Relaxed structures: Pnma Ru2Si(100) on R-3m Bi2Se3(0001)

1 cell of Ru2Si(100) on 2 of Bi2Se3(0001), with [010] along [1-210]; the film is strained by +3.6% and −2.7% in the plane and +0.0% along its normal. The learned potential PET-MAD placed the film on the substrate, for up to three pairs of terminations. DFT then relaxed up to 6 Å on each side of the interface, with the rest of the substrate held and the rest of the film rigid, and the same atoms of each slab alone.

The interface (12 Bi, 20 Ru, 18 Se and 10 Si atoms), relaxed in r2SCAN+rVV10:
60
Lattice="4.1476 0 0 0 7.1838 0 0 0 53.76" pbc="T T F"
Se 0.008 0.007 6.83
Se 2.082 3.599 6.83
Bi 2.08 1.204 8.369
Bi 0.006 4.795 8.369
Se 0.005 2.398 10.306
Se 2.079 5.99 10.306
Bi 0 0 12.225
Bi 2.074 3.592 12.225
Se 2.074 1.197 13.784
Se 0 4.789 13.784
Se 0 2.395 16.53
Se 2.074 5.986 16.53
Bi 0 0 18.089
Bi 2.074 3.592 18.089
Se 2.074 1.197 20.024
Se 0 4.789 20.024
Bi 0 2.395 21.96
Bi 2.074 5.986 21.96
Se 0 0 23.519
Se 2.074 3.592 23.519
Se 2.074 1.197 26.265
Se 0 4.789 26.265
Bi 0 2.395 27.824
Bi 2.074 5.986 27.824
Se 2.127 3.546 29.714
Se 4.088 0.025 29.813
Bi 2.03 1.329 31.366
Bi 1.25 4.939 32.669
Se 3.993 2.653 33.384
Se 3.222 6.944 33.687
Ru 3.168 4.662 34.657
Ru 1.15 6.694 34.975
Ru 0.92 2.487 35.595
Si 1.095 4.749 36.235
Si 3.034 1.411 36.357
Ru 3.155 6.236 36.827
Ru 3.063 3.592 37.372
Ru 1.037 0.521 37.525
Si 1.031 2.677 38.529
Ru 1.025 5.087 38.547
Si 3.102 6.357 39.204
Ru 3.116 1.586 39.254
Ru 3.109 4.173 40.095
Ru 1.037 0.056 40.174
Ru 1.039 2.669 40.991
Si 1.037 5.083 41.206
Si 3.112 1.494 41.696
Ru 3.11 6.264 41.91
Ru 3.111 3.699 42.671
Ru 1.038 0.596 42.759
Si 1.038 2.807 43.573
Ru 1.036 5.226 43.664
Ru 3.113 1.533 44.248
Si 3.111 6.277 44.447
Ru 1.038 0.157 45.424
Ru 3.112 4.031 45.356
Ru 1.038 2.679 45.895
Si 1.037 5.12 46.371
Si 3.11 1.407 46.59
Ru 3.113 6.25 46.963

The strained slab of Pnma Ru2Si(100) alone (20 Ru and 10 Si atoms), relaxed in r2SCAN+rVV10:
30
Lattice="4.1476 0 0 0 7.1838 0 0 0 25.6" pbc="T T F"
Ru 1.037 0.587 6.836
Ru 3.111 4.181 6.817
Si 1.037 5.497 7.536
Ru 1.037 3.038 7.688
Si 3.111 1.507 7.769
Ru 3.111 6.373 8.374
Ru 1.038 0.78 9.348
Ru 3.111 3.475 9.284
Ru 1.037 5.18 9.96
Si 1.037 2.852 10.461
Si 3.111 6.382 10.754
Ru 3.111 1.565 11.147
Ru 3.111 4.22 11.837
Ru 1.036 0.004 11.978
Ru 1.038 2.618 12.795
Si 1.037 5.032 13.01
Si 3.112 1.443 13.5
Ru 3.109 6.212 13.714
Ru 3.111 3.648 14.475
Ru 1.037 0.545 14.563
Si 1.038 2.756 15.378
Ru 1.035 5.174 15.468
Ru 3.112 1.482 16.052
Si 3.11 6.226 16.252
Ru 1.037 0.106 17.228
Ru 3.111 3.98 17.16
Ru 1.037 2.628 17.699
Si 1.037 5.068 18.175
Si 3.11 1.356 18.394
Ru 3.112 6.198 18.767

The interface (12 Bi, 20 Ru, 18 Se and 10 Si atoms), relaxed in r2SCAN+rVV10:
60
Lattice="4.1476 0 0 0 7.1838 0 0 0 53.76" pbc="T T F"
Se 0.008 0.007 6.603
Se 2.082 3.599 6.603
Bi 2.08 1.204 8.142
Bi 0.006 4.795 8.142
Se 0.005 2.398 10.078
Se 2.079 5.99 10.078
Bi 0 0 11.997
Bi 2.074 3.592 11.997
Se 2.074 1.197 13.556
Se 0 4.789 13.556
Se 0 2.395 16.303
Se 2.074 5.986 16.303
Bi 0 0 17.861
Bi 2.074 3.592 17.861
Se 2.074 1.197 19.797
Se 0 4.789 19.797
Bi 0 2.395 21.732
Bi 2.074 5.986 21.732
Se 0 0 23.291
Se 2.074 3.592 23.291
Se 2.074 1.197 26.038
Se 0 4.789 26.038
Bi 0 2.395 27.597
Bi 2.074 5.986 27.597
Se 2.073 3.585 29.501
Se 4.147 7.133 29.557
Bi 4.146 4.832 31.213
Bi 2.069 1.267 31.844
Se 2.072 5.938 32.924
Se 4.134 2.738 33.497
Ru 2.06 2.037 34.587
Ru 2.063 6.524 35.269
Si 2.061 4.22 35.775
Si 4.137 0.378 36.023
Ru 4.135 2.834 36.195
Ru 4.136 5.322 36.949
Ru 2.062 1.303 37.14
Si 2.061 6.292 38.035
Ru 2.062 3.868 38.103
Si 4.135 2.543 38.598
Ru 4.135 0.162 38.806
Ru 4.136 4.756 39.608
Ru 2.061 1.703 39.759
Ru 2.063 6.3 40.511
Si 2.061 3.886 40.726
Si 4.136 0.291 41.216
Ru 4.134 2.706 41.43
Ru 4.135 5.312 42.192
Ru 2.062 1.142 42.371
Ru 2.06 3.703 43.167
Si 2.063 6.129 43.329
Si 4.135 2.5 43.743
Ru 4.137 0.14 44.068
Ru 4.135 4.654 44.729
Ru 2.065 1.689 45.141
Ru 2.062 6.256 45.698
Ru 4.14 2.431 46.213
Si 2.065 3.952 46.413
Si 4.134 0.018 46.464
Ru 4.139 4.888 47.223

The strained slab of Pnma Ru2Si(100) alone (20 Ru and 10 Si atoms), relaxed in r2SCAN+rVV10:
30
Lattice="4.1476 0 0 0 7.1838 0 0 0 25.6" pbc="T T F"
Ru 2.06 1.241 6.527
Si 2.059 3.605 7.233
Si 4.134 0.375 7.498
Ru 2.06 6.018 7.456
Ru 4.133 2.698 7.989
Ru 4.133 5.368 8.726
Ru 2.06 1.131 9.009
Ru 2.06 3.77 9.662
Si 2.059 6.151 9.978
Si 4.133 2.516 10.34
Ru 4.133 0.123 10.656
Ru 4.134 4.709 11.387
Ru 2.059 1.716 11.571
Ru 2.061 6.288 12.341
Si 2.059 3.874 12.556
Si 4.134 0.279 13.046
Ru 4.132 2.694 13.26
Ru 4.133 5.3 14.023
Ru 2.06 1.13 14.201
Ru 2.058 3.69 14.997
Si 2.062 6.117 15.16
Si 4.133 2.488 15.573
Ru 4.135 0.128 15.898
Ru 4.133 4.642 16.559
Ru 2.063 1.677 16.971
Ru 2.061 6.244 17.528
Ru 4.138 2.419 18.044
Si 2.063 3.939 18.243
Si 4.132 0.006 18.294
Ru 4.137 4.876 19.054

The interface (12 Bi, 20 Ru, 18 Se and 10 Si atoms), relaxed in r2SCAN+rVV10:
60
Lattice="4.1476 0 0 0 7.1838 0 0 0 53.76" pbc="T T F"
Se 0.008 0.007 6.722
Se 2.082 3.599 6.722
Bi 2.08 1.204 8.261
Bi 0.006 4.795 8.261
Se 0.005 2.398 10.198
Se 2.079 5.99 10.198
Bi 0 0 12.117
Bi 2.074 3.592 12.117
Se 2.074 1.197 13.675
Se 0 4.789 13.675
Se 0 2.395 16.422
Se 2.074 5.986 16.422
Bi 0 0 17.981
Bi 2.074 3.592 17.981
Se 2.074 1.197 19.916
Se 0 4.789 19.916
Bi 0 2.395 21.852
Bi 2.074 5.986 21.852
Se 0 0 23.411
Se 2.074 3.592 23.411
Se 2.074 1.197 26.157
Se 0 4.789 26.157
Bi 0 2.395 27.716
Bi 2.074 5.986 27.716
Se 2.072 3.58 29.625
Se 4.144 7.16 29.645
Bi 2.07 1.36 31.232
Bi 4.137 5.197 32.292
Se 4.143 2.469 32.969
Se 2.063 0.036 34.213
Ru 4.132 6.18 34.905
Si 4.136 3.839 35.144
Ru 4.103 1.592 35.748
Ru 2.06 4.478 35.924
Ru 2.041 7.15 36.645
Si 2.044 2.321 37.033
Si 4.119 5.941 37.361
Ru 4.124 3.541 37.668
Ru 4.12 0.945 38.372
Ru 2.048 5.099 38.485
Ru 2.047 2.502 39.393
Si 2.047 0.085 39.503
Si 4.121 3.722 40.066
Ru 4.121 6.132 40.214
Ru 4.12 1.562 41.047
Ru 2.049 4.567 41.124
Ru 2.046 7.18 41.941
Si 2.047 2.411 42.155
Si 4.12 6.009 42.624
Ru 4.122 3.604 42.837
Ru 4.122 0.988 43.669
Ru 2.047 5.154 43.759
Ru 2.05 2.592 44.544
Si 2.05 0.171 44.64
Si 4.125 3.791 45.206
Ru 4.127 6.202 45.635
Ru 4.122 1.592 46.243
Ru 2.051 4.665 46.353
Ru 2.049 7.143 46.913
Si 2.047 2.414 47.083

The strained slab of Pnma Ru2Si(100) alone (20 Ru and 10 Si atoms), relaxed in r2SCAN+rVV10:
30
Lattice="4.1476 0 0 0 7.1838 0 0 0 25.6" pbc="T T F"
Si 4.116 3.728 6.724
Ru 4.116 6.174 6.907
Ru 4.117 1.456 7.468
Ru 2.042 4.452 7.608
Ru 2.043 7.093 8.107
Si 2.042 2.253 8.745
Si 4.116 5.914 9.196
Ru 4.115 3.494 9.319
Ru 4.116 0.944 10.082
Ru 2.042 5.136 10.169
Ru 2.042 2.472 11.083
Si 2.042 0.091 11.262
Si 4.116 3.713 11.734
Ru 4.116 6.12 11.915
Ru 4.114 1.551 12.754
Ru 2.043 4.557 12.831
Ru 2.04 7.169 13.648
Si 2.041 2.401 13.862
Si 4.114 5.998 14.331
Ru 4.117 3.593 14.544
Ru 4.116 0.977 15.376
Ru 2.042 5.144 15.466
Si 2.044 0.16 16.347
Ru 2.044 2.581 16.251
Si 4.119 3.78 16.913
Ru 4.122 6.191 17.342
Ru 4.117 1.582 17.95
Ru 2.046 4.655 18.06
Ru 2.043 7.133 18.62
Si 2.042 2.403 18.79
